Relaxed structures from a DFT study of SiF4 adsorbed on Mo(110)

They can include metastable forms and reference structures, such as a clean host or a free molecule. Learned potentials proposed many of the starting structures, and made any amorphous part.

A slab (F4Mo64Si), relaxed in rev-vdW-DF2 with the first 32 atoms held:
69
Lattice="10.9074 0 0 -3.6358 10.2836 0 0 0 25" pbc="T T F"
Mo 0 0 6
Mo 2.727 0 6
Mo 5.454 0 6
Mo 8.181 0 6
Mo -0.909 2.571 6
Mo 1.818 2.571 6
Mo 4.545 2.571 6
Mo 7.272 2.571 6
Mo -1.818 5.142 6
Mo 0.909 5.142 6
Mo 3.636 5.142 6
Mo 6.363 5.142 6
Mo -2.727 7.713 6
Mo 0 7.713 6
Mo 2.727 7.713 6
Mo 5.454 7.713 6
Mo 0.909 1.285 8.226
Mo 3.636 1.285 8.226
Mo 6.363 1.285 8.226
Mo 9.089 1.285 8.226
Mo 0 3.856 8.226
Mo 2.727 3.856 8.226
Mo 5.454 3.856 8.226
Mo 8.181 3.856 8.226
Mo -0.909 6.427 8.226
Mo 1.818 6.427 8.226
Mo 4.545 6.427 8.226
Mo 7.272 6.427 8.226
Mo -1.818 8.998 8.226
Mo 0.909 8.998 8.226
Mo 3.636 8.998 8.226
Mo 6.363 8.998 8.226
Mo 0.001 0.001 10.463
Mo 2.727 0 10.463
Mo 5.454 0 10.463
Mo 8.181 0 10.464
Mo -0.909 2.572 10.464
Mo 1.818 2.572 10.464
Mo 4.546 2.571 10.462
Mo 7.272 2.571 10.463
Mo -1.818 5.142 10.463
Mo 0.909 5.142 10.466
Mo 3.635 5.141 10.464
Mo 6.363 5.142 10.463
Mo -2.727 7.713 10.462
Mo 0 7.713 10.463
Mo 2.726 7.712 10.464
Mo 5.454 7.712 10.463
Mo 0.909 1.283 12.597
Mo 3.637 1.282 12.596
Mo 6.362 1.286 12.599
Mo 9.089 1.285 12.598
Mo -0.002 3.855 12.602
Mo 2.729 3.855 12.599
Mo 5.457 3.857 12.596
Mo 8.179 3.856 12.597
Mo -0.913 6.43 12.593
Mo 1.818 6.43 12.602
Mo 4.547 6.428 12.597
Mo 7.271 6.428 12.599
Mo -1.819 8.999 12.599
Mo 0.909 9 12.597
Mo 3.636 8.999 12.598
Mo 6.363 8.998 12.599
F 2.693 3.891 15.888
F 0.121 4.126 15.95
F 1.615 6.238 15.948
Si 1.487 4.745 16.439
F 1.522 4.721 18.012

A slab (F4Mo64Si), relaxed in rev-vdW-DF2 with the first 32 atoms held:
69
Lattice="10.9074 0 0 -3.6358 10.2836 0 0 0 25" pbc="T T F"
Mo 0 0 6
Mo 2.727 0 6
Mo 5.454 0 6
Mo 8.181 0 6
Mo -0.909 2.571 6
Mo 1.818 2.571 6
Mo 4.545 2.571 6
Mo 7.272 2.571 6
Mo -1.818 5.142 6
Mo 0.909 5.142 6
Mo 3.636 5.142 6
Mo 6.363 5.142 6
Mo -2.727 7.713 6
Mo 0 7.713 6
Mo 2.727 7.713 6
Mo 5.454 7.713 6
Mo 0.909 1.285 8.226
Mo 3.636 1.285 8.226
Mo 6.363 1.285 8.226
Mo 9.089 1.285 8.226
Mo 0 3.856 8.226
Mo 2.727 3.856 8.226
Mo 5.454 3.856 8.226
Mo 8.181 3.856 8.226
Mo -0.909 6.427 8.226
Mo 1.818 6.427 8.226
Mo 4.545 6.427 8.226
Mo 7.272 6.427 8.226
Mo -1.818 8.998 8.226
Mo 0.909 8.998 8.226
Mo 3.636 8.998 8.226
Mo 6.363 8.998 8.226
Mo 0 0.001 10.463
Mo 2.728 0 10.464
Mo 5.454 0 10.463
Mo 8.181 -0.001 10.462
Mo -0.909 2.571 10.463
Mo 1.818 2.571 10.464
Mo 4.544 2.571 10.466
Mo 7.272 2.571 10.463
Mo -1.818 5.142 10.463
Mo 0.908 5.142 10.462
Mo 3.635 5.141 10.464
Mo 6.362 5.141 10.464
Mo -2.727 7.713 10.464
Mo 0 7.713 10.463
Mo 2.727 7.713 10.463
Mo 5.453 7.712 10.463
Mo 0.906 1.285 12.596
Mo 3.635 1.283 12.602
Mo 6.367 1.283 12.593
Mo 9.09 1.285 12.599
Mo -0.003 3.856 12.596
Mo 2.725 3.858 12.599
Mo 5.456 3.857 12.602
Mo 8.182 3.856 12.597
Mo -0.909 6.427 12.599
Mo 1.817 6.43 12.596
Mo 4.545 6.429 12.597
Mo 7.272 6.427 12.598
Mo -1.818 8.997 12.598
Mo 0.909 8.996 12.597
Mo 3.636 8.998 12.599
Mo 6.362 8.998 12.599
F 3.825 1.463 15.934
F 2.751 3.812 15.887
F 5.323 3.572 15.956
Si 3.954 2.952 16.436
F 3.913 2.965 18.009

A slab (F4Mo64Si), relaxed in rev-vdW-DF2 with the first 32 atoms held:
69
Lattice="10.9074 0 0 -3.6358 10.2836 0 0 0 25" pbc="T T F"
Mo 0 0 6
Mo 2.727 0 6
Mo 5.454 0 6
Mo 8.181 0 6
Mo -0.909 2.571 6
Mo 1.818 2.571 6
Mo 4.545 2.571 6
Mo 7.272 2.571 6
Mo -1.818 5.142 6
Mo 0.909 5.142 6
Mo 3.636 5.142 6
Mo 6.363 5.142 6
Mo -2.727 7.713 6
Mo 0 7.713 6
Mo 2.727 7.713 6
Mo 5.454 7.713 6
Mo 0.909 1.285 8.226
Mo 3.636 1.285 8.226
Mo 6.363 1.285 8.226
Mo 9.089 1.285 8.226
Mo 0 3.856 8.226
Mo 2.727 3.856 8.226
Mo 5.454 3.856 8.226
Mo 8.181 3.856 8.226
Mo -0.909 6.427 8.226
Mo 1.818 6.427 8.226
Mo 4.545 6.427 8.226
Mo 7.272 6.427 8.226
Mo -1.818 8.998 8.226
Mo 0.909 8.998 8.226
Mo 3.636 8.998 8.226
Mo 6.363 8.998 8.226
Mo 0 0.001 10.464
Mo 2.727 0.001 10.464
Mo 5.454 0 10.462
Mo 8.181 0 10.463
Mo -0.909 2.571 10.463
Mo 1.818 2.571 10.466
Mo 4.544 2.57 10.464
Mo 7.272 2.571 10.463
Mo -1.819 5.142 10.462
Mo 0.909 5.142 10.463
Mo 3.635 5.141 10.464
Mo 6.362 5.141 10.463
Mo -2.726 7.713 10.463
Mo 0 7.713 10.463
Mo 2.727 7.713 10.463
Mo 5.454 7.713 10.464
Mo 0.907 1.284 12.601
Mo 3.638 1.284 12.599
Mo 6.366 1.286 12.596
Mo 9.088 1.285 12.597
Mo -0.004 3.859 12.593
Mo 2.727 3.859 12.602
Mo 5.456 3.857 12.596
Mo 8.18 3.857 12.599
Mo -0.91 6.428 12.599
Mo 1.817 6.429 12.597
Mo 4.545 6.428 12.598
Mo 7.272 6.427 12.599
Mo -1.818 8.996 12.597
Mo 0.91 8.995 12.596
Mo 3.636 8.998 12.599
Mo 6.362 8.998 12.598
F 3.597 1.311 15.89
F 2.538 3.668 15.927
F 1.027 1.568 15.961
Si 2.4 2.182 16.437
F 2.443 2.177 18.009

A slab (F4Mo64Si), relaxed in rev-vdW-DF2 with the first 32 atoms held:
69
Lattice="10.9074 0 0 -3.6358 10.2836 0 0 0 25" pbc="T T F"
Mo 0 0 6
Mo 2.727 0 6
Mo 5.454 0 6
Mo 8.181 0 6
Mo -0.909 2.571 6
Mo 1.818 2.571 6
Mo 4.545 2.571 6
Mo 7.272 2.571 6
Mo -1.818 5.142 6
Mo 0.909 5.142 6
Mo 3.636 5.142 6
Mo 6.363 5.142 6
Mo -2.727 7.713 6
Mo 0 7.713 6
Mo 2.727 7.713 6
Mo 5.454 7.713 6
Mo 0.909 1.285 8.226
Mo 3.636 1.285 8.226
Mo 6.363 1.285 8.226
Mo 9.089 1.285 8.226
Mo 0 3.856 8.226
Mo 2.727 3.856 8.226
Mo 5.454 3.856 8.226
Mo 8.181 3.856 8.226
Mo -0.909 6.427 8.226
Mo 1.818 6.427 8.226
Mo 4.545 6.427 8.226
Mo 7.272 6.427 8.226
Mo -1.818 8.998 8.226
Mo 0.909 8.998 8.226
Mo 3.636 8.998 8.226
Mo 6.363 8.998 8.226
Mo 0.001 0.001 10.464
Mo 2.728 0 10.462
Mo 5.454 0 10.463
Mo 8.181 0.001 10.464
Mo -0.909 2.571 10.466
Mo 1.817 2.57 10.464
Mo 4.545 2.571 10.463
Mo 7.271 2.571 10.463
Mo -1.818 5.142 10.463
Mo 0.908 5.141 10.464
Mo 3.636 5.141 10.463
Mo 6.362 5.142 10.462
Mo -2.727 7.713 10.463
Mo 0 7.713 10.463
Mo 2.727 7.713 10.464
Mo 5.454 7.713 10.463
Mo 0.911 1.284 12.599
Mo 3.639 1.286 12.596
Mo 6.361 1.285 12.597
Mo 9.088 1.284 12.602
Mo 0 3.859 12.602
Mo 2.73 3.857 12.596
Mo 5.453 3.857 12.599
Mo 8.177 3.859 12.593
Mo -0.909 6.429 12.597
Mo 1.818 6.428 12.598
Mo 4.546 6.427 12.599
Mo 7.271 6.428 12.599
Mo -1.817 8.995 12.596
Mo 0.909 8.998 12.599
Mo 3.635 8.998 12.598
Mo 6.363 8.996 12.597
F 0.877 1.327 15.889
F -0.196 3.677 15.933
F 9.213 1.569 15.951
Si -0.327 2.188 16.435
F -0.291 2.176 18.008

A slab (F4Mo64Si), relaxed in rev-vdW-DF2 with the first 32 atoms held:
69
Lattice="10.9074 0 0 -3.6358 10.2836 0 0 0 25" pbc="T T F"
Mo 0 0 6
Mo 2.727 0 6
Mo 5.454 0 6
Mo 8.181 0 6
Mo -0.909 2.571 6
Mo 1.818 2.571 6
Mo 4.545 2.571 6
Mo 7.272 2.571 6
Mo -1.818 5.142 6
Mo 0.909 5.142 6
Mo 3.636 5.142 6
Mo 6.363 5.142 6
Mo -2.727 7.713 6
Mo 0 7.713 6
Mo 2.727 7.713 6
Mo 5.454 7.713 6
Mo 0.909 1.285 8.226
Mo 3.636 1.285 8.226
Mo 6.363 1.285 8.226
Mo 9.089 1.285 8.226
Mo 0 3.856 8.226
Mo 2.727 3.856 8.226
Mo 5.454 3.856 8.226
Mo 8.181 3.856 8.226
Mo -0.909 6.427 8.226
Mo 1.818 6.427 8.226
Mo 4.545 6.427 8.226
Mo 7.272 6.427 8.226
Mo -1.818 8.998 8.226
Mo 0.909 8.998 8.226
Mo 3.636 8.998 8.226
Mo 6.363 8.998 8.226
Mo 0 -0.001 10.463
Mo 2.727 0 10.464
Mo 5.454 0 10.463
Mo 8.181 0 10.463
Mo -0.908 2.57 10.462
Mo 1.818 2.571 10.463
Mo 4.546 2.571 10.464
Mo 7.272 2.571 10.463
Mo -1.818 5.142 10.463
Mo 0.909 5.142 10.463
Mo 3.636 5.142 10.464
Mo 6.362 5.142 10.466
Mo -2.727 7.712 10.464
Mo 0 7.713 10.463
Mo 2.726 7.713 10.462
Mo 5.453 7.712 10.464
Mo 0.908 1.286 12.599
Mo 3.636 1.285 12.598
Mo 6.363 1.284 12.597
Mo 9.091 1.285 12.599
Mo 0.001 3.856 12.599
Mo 2.724 3.856 12.597
Mo 5.454 3.854 12.602
Mo 8.185 3.853 12.592
Mo -0.907 6.427 12.597
Mo 1.815 6.427 12.596
Mo 4.543 6.429 12.599
Mo 7.274 6.428 12.602
Mo -1.817 8.998 12.598
Mo 0.909 8.998 12.599
Mo 3.635 9.001 12.596
Mo 6.362 9 12.597
F 5.673 4.02 15.93
F 4.604 6.372 15.899
F 7.175 6.125 15.954
Si 5.808 5.507 16.438
F 5.775 5.512 18.011
